Relaxed structures from a DFT study of In on Si's site in SiC (P63mc)

They can include metastable forms and reference structures, such as a clean host or a free molecule. Learned potentials proposed many of the starting structures, and made any amorphous part.

A periodic cell (C80InSi79, net moment 1 μB), relaxed in HSE06:
160
Lattice="-6.1558 10.6622 0 7.6948 -2.6655 -10.0772 -12.3116 -5.3311 0" pbc="T T T"
Si 1.539 -2.662 -10.073
Si 7.693 -2.666 -10.075
Si 1.541 2.665 -10.076
Si 0.002 5.327 -10.076
Si -4.629 2.668 -10.034
Si -1.527 2.669 -10.031
Si -3.077 5.343 -10.023
C -6.158 -5.332 -8.191
C -3.075 -5.333 -8.192
C -7.695 -2.666 -8.19
C -4.615 -2.664 -8.191
C -1.537 -2.664 -8.191
C 1.538 -2.664 -8.186
C 4.615 -2.668 -8.193
C -9.235 -0.001 -8.188
C -6.162 0 -8.195
C -3.075 0.007 -8.197
C -0.001 0.002 -8.188
C 3.071 0.002 -8.196
C -10.775 2.665 -8.188
C -7.697 2.658 -8.196
C -4.633 2.657 -8.153
C -1.521 2.66 -8.15
C 1.541 2.665 -8.185
C -6.149 5.332 -8.197
C 0 5.331 -8.186
C -3.076 5.354 -8.147
Si -4.617 -6.22 -7.559
Si -6.158 -3.555 -7.565
Si -3.074 -3.555 -7.566
Si 0 -3.556 -7.56
Si -7.697 -0.89 -7.56
Si -4.616 -0.878 -7.581
Si -1.539 -0.887 -7.561
Si 1.535 -0.888 -7.559
Si 4.606 -0.893 -7.574
Si -9.236 1.777 -7.558
Si 3.078 1.776 -7.558
Si -7.683 4.435 -7.576
Si 1.539 4.442 -7.556
Si -0.002 7.109 -7.557
Si -6.165 1.772 -7.547
Si -3.076 1.779 -7.55
Si 0.009 1.773 -7.54
Si -4.615 4.443 -7.547
Si -1.536 4.446 -7.543
Si -3.08 7.119 -7.539
C -7.722 -6.233 -5.698
C -9.234 -3.556 -5.663
C -6.16 -3.556 -5.67
C -3.073 -3.557 -5.671
C -10.772 -0.889 -5.66
C -7.696 -0.89 -5.664
C -4.616 -0.863 -5.691
C -1.542 -0.889 -5.665
C 1.529 -0.891 -5.665
C -12.314 1.779 -5.661
C -9.235 1.778 -5.663
C -6.158 1.772 -5.658
C -3.073 1.78 -5.657
C -10.773 4.445 -5.665
C -7.668 4.428 -5.699
C -4.61 4.44 -5.657
C -1.533 4.445 -5.652
C -6.157 7.105 -5.664
C -3.084 7.11 -5.651
C 0.006 1.774 -5.65
Si -6.191 -5.351 -5.07
Si -4.616 -2.651 -5.098
Si -9.2 5.311 -5.071
Si -10.77 -2.666 -5.034
Si -7.696 -2.667 -5.04
Si -1.538 -2.667 -5.041
Si -12.308 0.004 -5.035
Si -9.234 0.002 -5.039
Si -6.16 0 -5.044
Si -3.074 0.006 -5.044
Si -0.004 -0.002 -5.035
Si 3.066 -0.005 -5.044
Si -10.774 2.671 -5.039
Si -7.692 2.663 -5.044
Si -4.616 2.663 -5.038
Si -1.533 2.668 -5.035
Si -6.147 5.326 -5.041
Si -3.074 5.331 -5.034
Si -4.622 7.996 -5.036
Si -1.547 7.995 -5.04
C -4.615 -2.399 -3.254
C -9.283 -5.335 -3.154
C -6.161 0.019 -3.154
C -3.069 0.03 -3.154
C -13.873 2.64 -3.152
C -7.675 2.647 -3.154
C -12.508 5.24 -3.239
C -9.037 5.243 -3.24
C -6.11 5.327 -3.152
C -10.775 -2.665 -3.147
C -7.702 -2.669 -3.149
C -12.305 0.004 -3.147
C -9.235 0.002 -3.149
C -0.014 -0.002 -3.147
C -10.773 2.677 -3.148
C -4.611 2.663 -3.149
C -1.533 2.673 -3.147
C -3.067 5.323 -3.147
C -7.691 7.993 -3.15
C -4.623 7.992 -3.149
Si -7.745 -4.462 -2.529
Si -10.794 -4.444 -2.519
Si -12.307 -1.77 -2.517
Si -9.24 -1.776 -2.517
Si -6.189 -1.751 -2.507
Si -3.043 -1.744 -2.509
Si -13.851 0.877 -2.518
Si -10.771 0.897 -2.519
Si -7.7 0.889 -2.515
Si -4.616 0.893 -2.516
Si -1.532 0.902 -2.514
Si -12.346 3.537 -2.529
Si -9.205 3.541 -2.527
Si -15.401 3.551 -2.523
Si -6.146 3.553 -2.52
Si -3.074 3.552 -2.517
In -10.775 6.184 -2.502
Si -7.646 6.202 -2.527
Si -4.596 6.216 -2.518
Si -6.155 8.884 -2.516
C -10.777 -4.442 -0.624
C -12.311 -1.775 -0.624
C -9.234 -1.775 -0.624
C -6.153 -1.776 -0.62
C -13.85 0.889 -0.624
C -10.771 0.894 -0.625
C -7.695 0.891 -0.623
C -4.618 0.888 -0.624
C -1.54 0.89 -0.622
C -15.394 3.553 -0.629
C -12.315 3.563 -0.627
C -9.231 3.566 -0.627
C -6.155 3.555 -0.626
C -3.078 3.554 -0.624
C -13.854 6.217 -0.628
C -7.692 6.218 -0.625
C -4.614 6.219 -0.623
C -9.235 8.884 -0.621
C -6.157 8.885 -0.622
C -10.773 6.232 -0.395
Si -10.773 -2.666 -0.002
Si -7.695 -2.669 -0.005
Si -12.31 0.003 -0.003
Si -9.234 0.002 -0.001
Si -3.079 0 0.001
Si -13.853 2.669 -0.007
Si -10.772 2.676 -0.01
Si -7.695 2.672 0
Si -4.619 2.668 -0.003
Si -1.538 2.668 -0.001
Si -15.393 5.327 -0.005
Si -3.077 5.331 -0.001
Si -4.617 7.996 0

A periodic cell (C80InSi79, charge -1), relaxed in HSE06:
160
Lattice="-6.1558 10.6622 0 7.6948 -2.6655 -10.0772 -12.3116 -5.3311 0" pbc="T T T"
Si 4.618 -2.664 -10.076
Si 3.078 0 -10.076
Si -6.159 -0.002 -10.036
Si -3.075 0 -10.033
Si -4.616 2.668 -10.034
C -6.155 -5.327 -8.19
C -3.078 -5.33 -8.19
C -7.703 -2.664 -8.196
C -4.613 -2.658 -8.199
C -1.539 -2.664 -8.186
C 1.533 -2.664 -8.196
C 4.615 -2.665 -8.189
C -9.237 -0.006 -8.196
C -6.175 -0.011 -8.152
C 0.002 -0.001 -8.185
C 3.078 -0.001 -8.188
C -10.77 2.665 -8.191
C -7.688 2.666 -8.199
C -1.54 2.666 -8.188
C 1.537 2.665 -8.188
C -6.156 5.333 -8.187
C -3.081 5.329 -8.194
C -0.003 5.331 -8.188
C -3.057 -0.008 -8.148
C -4.615 2.687 -8.15
Si -4.616 -6.219 -7.556
Si -3.08 -3.552 -7.559
Si -0.004 -3.555 -7.559
Si -6.156 -3.54 -7.573
Si 1.54 -0.889 -7.557
Si 4.618 -0.887 -7.554
Si -9.223 1.771 -7.574
Si -0.001 1.777 -7.557
Si 3.077 1.776 -7.558
Si -7.695 4.441 -7.56
Si -1.542 4.443 -7.558
Si 1.537 4.444 -7.558
Si -3.088 7.104 -7.571
Si 0 7.109 -7.555
Si -7.704 -0.893 -7.545
Si -4.616 -0.886 -7.549
Si -1.531 -0.893 -7.538
Si -6.154 1.777 -7.55
Si -3.076 1.779 -7.545
Si -4.619 4.451 -7.541
C -7.694 -6.219 -5.663
C -9.234 -3.555 -5.663
C -3.082 -3.553 -5.664
C -6.156 -3.526 -5.698
C -10.774 -0.888 -5.663
C -7.699 -0.891 -5.657
C -4.612 -0.882 -5.657
C 1.539 -0.89 -5.662
C -12.312 1.779 -5.663
C -9.211 1.764 -5.698
C -6.151 1.776 -5.658
C -3.072 1.781 -5.653
C 0.001 1.777 -5.661
C -10.774 4.443 -5.665
C -7.697 4.44 -5.664
C -4.623 4.445 -5.652
C -1.541 4.445 -5.662
C -6.166 7.106 -5.664
C -3.104 7.095 -5.696
C -1.532 -0.891 -5.647
Si -6.155 -5.294 -5.056
Si -10.741 2.65 -5.056
Si -1.571 7.979 -5.055
Si -9.229 -5.334 -5.035
Si -10.771 -2.664 -5.037
Si -7.695 -2.662 -5.038
Si -4.619 -2.657 -5.04
Si -1.545 -2.668 -5.033
Si -12.313 0.006 -5.035
Si -9.231 -0.001 -5.038
Si -6.157 -0.001 -5.038
Si -3.073 0.004 -5.034
Si 0.004 -0.001 -5.033
Si -7.689 2.661 -5.04
Si -4.615 2.665 -5.035
Si -1.536 2.67 -5.034
Si -9.239 5.329 -5.037
Si -6.163 5.33 -5.035
Si -3.086 5.33 -5.037
Si -4.627 7.991 -5.042
C -7.709 -2.641 -3.15
C -4.6 -2.627 -3.15
C -9.218 -0.023 -3.15
C -14.044 2.555 -3.23
C -10.583 2.561 -3.23
C -7.654 2.664 -3.151
C -12.309 5.549 -3.231
C -4.663 7.993 -3.153
C -9.231 -5.334 -3.147
C -10.772 -2.665 -3.148
C -12.312 0.006 -3.147
C -6.151 0.001 -3.149
C -3.068 0.013 -3.145
C 0.001 0.001 -3.145
C -4.609 2.655 -3.147
C -1.532 2.669 -3.147
C -9.238 5.33 -3.149
C -6.165 5.328 -3.148
C -3.102 5.296 -3.149
C -7.709 7.996 -3.146
Si -10.767 -4.444 -2.519
Si -7.689 -4.409 -2.532
Si -12.308 -1.769 -2.519
Si -9.231 -1.775 -2.521
Si -6.157 -1.773 -2.523
Si -3.077 -1.76 -2.518
Si -13.887 0.871 -2.531
Si -10.74 0.879 -2.532
Si -7.69 0.887 -2.523
Si -4.615 0.886 -2.519
Si -1.532 0.896 -2.517
Si -15.425 3.532 -2.533
Si -9.202 3.535 -2.531
Si -6.14 3.55 -2.519
Si -3.081 3.54 -2.519
In -12.314 3.554 -2.514
Si -7.705 6.217 -2.518
Si -4.628 6.215 -2.524
Si -10.775 6.258 -2.532
Si -6.176 8.883 -2.52
C -10.771 -4.442 -0.624
C -12.31 -1.774 -0.624
C -9.233 -1.776 -0.622
C -6.157 -1.776 -0.626
C -13.855 0.892 -0.627
C -10.769 0.895 -0.627
C -7.695 0.89 -0.626
C -4.617 0.888 -0.623
C -1.538 0.891 -0.623
C -15.39 3.549 -0.628
C -9.234 3.551 -0.624
C -6.154 3.553 -0.622
C -3.078 3.552 -0.623
C -13.844 6.22 -0.627
C -10.777 6.22 -0.627
C -7.697 6.219 -0.622
C -4.622 6.218 -0.63
C -9.235 8.888 -0.622
C -6.16 8.885 -0.624
C -12.312 3.554 -0.388
Si -13.849 -2.663 0
Si -10.772 -2.664 -0.002
Si -7.694 -2.668 -0.002
Si -12.31 0.01 -0.012
Si -9.236 0.004 -0.001
Si -6.159 0.001 -0.005
Si 0.002 0.001 -0.001
Si -7.698 2.666 0
Si -15.381 5.328 -0.012
Si -9.24 5.328 -0.006
Si -6.158 5.331 -0.001
Si -3.08 5.334 -0.006
Si -10.775 7.992 -0.004
Si -7.697 7.997 0
Si -4.617 7.994 -0.006

A periodic cell (C80InSi79, charge -1), relaxed in HSE06:
160
Lattice="-6.1558 10.6622 0 7.6948 -2.6655 -10.0772 -12.3116 -5.3311 0" pbc="T T T"
Si -4.62 2.664 -10.037
Si -1.535 2.666 -10.035
Si -3.076 5.334 -10.036
C -6.157 -5.33 -8.191
C -3.075 -5.331 -8.192
C -7.694 -2.666 -8.189
C -4.615 -2.661 -8.192
C -1.538 -2.664 -8.191
C 1.539 -2.663 -8.189
C 4.615 -2.667 -8.195
C -9.235 0 -8.189
C -6.163 0.002 -8.198
C -3.074 0.008 -8.2
C 0.001 0.002 -8.188
C 3.072 0.002 -8.197
C -10.775 2.666 -8.19
C -7.698 2.66 -8.198
C -4.636 2.655 -8.153
C 1.542 2.665 -8.186
C -6.148 5.332 -8.2
C 0 5.332 -8.19
C -3.075 5.353 -8.151
C -1.517 2.658 -8.149
Si -4.616 -6.218 -7.556
Si -6.154 -3.552 -7.555
Si -3.076 -3.553 -7.557
Si 0 -3.555 -7.561
Si -7.695 -0.889 -7.559
Si -4.616 -0.874 -7.575
Si -1.541 -0.886 -7.561
Si 1.535 -0.889 -7.56
Si 4.608 -0.892 -7.573
Si -9.235 1.779 -7.559
Si -3.076 1.78 -7.55
Si 3.08 1.777 -7.558
Si -7.683 4.437 -7.575
Si -4.615 4.443 -7.551
Si 1.538 4.443 -7.558
Si -0.002 7.109 -7.559
Si -6.165 1.773 -7.546
Si 0.009 1.773 -7.539
Si -1.537 4.445 -7.547
Si -3.079 7.117 -7.543
C -7.72 -6.232 -5.698
C -9.233 -3.555 -5.663
C -6.154 -3.553 -5.664
C -3.078 -3.553 -5.666
C -10.771 -0.888 -5.662
C -7.694 -0.889 -5.664
C -4.616 -0.86 -5.699
C -1.542 -0.886 -5.665
C 1.53 -0.89 -5.666
C -12.313 1.78 -5.663
C -9.234 1.778 -5.664
C -6.16 1.775 -5.659
C -3.072 1.784 -5.658
C -10.772 4.445 -5.664
C -7.671 4.43 -5.699
C -4.611 4.442 -5.66
C -1.532 4.447 -5.654
C -6.157 7.106 -5.666
C -3.083 7.111 -5.654
C 0.008 1.775 -5.649
Si -6.187 -5.348 -5.056
Si -4.615 -2.629 -5.057
Si -9.202 5.316 -5.057
Si -10.768 -2.666 -5.034
Si -7.69 -2.668 -5.036
Si -1.544 -2.667 -5.038
Si -12.307 0.005 -5.036
Si -9.231 0.002 -5.039
Si -6.155 0.004 -5.04
Si -3.079 0.009 -5.041
Si -0.005 -0.002 -5.035
Si 3.069 -0.005 -5.043
Si -10.773 2.672 -5.037
Si -7.691 2.665 -5.04
Si -4.617 2.666 -5.04
Si -1.533 2.67 -5.035
Si -6.149 5.327 -5.042
Si -3.075 5.331 -5.036
Si -4.623 7.996 -5.037
Si -1.546 7.996 -5.039
C -9.279 -5.334 -3.154
C -4.614 -2.447 -3.232
C -6.169 0.026 -3.152
C -3.061 0.039 -3.152
C -13.874 2.631 -3.151
C -7.678 2.643 -3.152
C -4.612 2.667 -3.151
C -12.505 5.221 -3.231
C -9.043 5.227 -3.231
C -6.114 5.33 -3.152
C -7.698 7.996 -3.15
C -10.771 -2.664 -3.147
C -7.692 -2.668 -3.149
C -12.304 0.004 -3.148
C -9.233 0.001 -3.15
C -0.014 0 -3.147
C -10.772 2.672 -3.149
C -1.528 2.679 -3.147
C -3.07 5.321 -3.148
C -4.625 7.994 -3.149
Si -7.73 -4.464 -2.534
Si -10.792 -4.444 -2.521
Si -12.304 -1.769 -2.519
Si -9.228 -1.778 -2.52
Si -6.149 -1.743 -2.533
Si -3.079 -1.738 -2.534
Si -13.853 0.875 -2.52
Si -10.768 0.897 -2.521
Si -7.691 0.891 -2.522
Si -4.618 0.893 -2.524
Si -1.537 0.906 -2.52
Si -15.4 3.55 -2.526
Si -12.347 3.537 -2.533
Si -9.201 3.545 -2.533
Si -6.15 3.553 -2.525
Si -3.075 3.552 -2.52
In -10.774 6.22 -2.516
Si -7.662 6.201 -2.533
Si -4.6 6.216 -2.521
Si -6.165 8.883 -2.519
C -10.776 -4.442 -0.625
C -12.309 -1.774 -0.624
C -9.232 -1.776 -0.626
C -6.148 -1.776 -0.628
C -13.85 0.887 -0.625
C -10.77 0.892 -0.626
C -7.694 0.89 -0.624
C -4.617 0.89 -0.627
C -1.539 0.892 -0.624
C -15.394 3.553 -0.631
C -12.315 3.558 -0.628
C -9.229 3.562 -0.628
C -6.156 3.556 -0.628
C -3.077 3.554 -0.625
C -13.85 6.215 -0.629
C -7.695 6.217 -0.626
C -4.614 6.219 -0.623
C -9.237 8.886 -0.628
C -6.158 8.886 -0.624
C -10.772 6.22 -0.389
Si -13.849 -2.663 0
Si -10.77 -2.664 -0.002
Si -7.686 -2.668 -0.013
Si -12.309 0.003 -0.001
Si -9.232 0.002 -0.003
Si -6.154 -0.002 -0.003
Si -3.08 -0.004 -0.006
Si -0.002 0 -0.001
Si -13.852 2.669 -0.008
Si -10.77 2.676 -0.013
Si -7.697 2.67 -0.003
Si -4.62 2.667 -0.006
Si -15.388 5.329 -0.008
Si -6.158 5.332 -0.002
Si -3.077 5.331 0
Si -7.7 7.994 -0.008
Si -4.618 7.997 -0.003
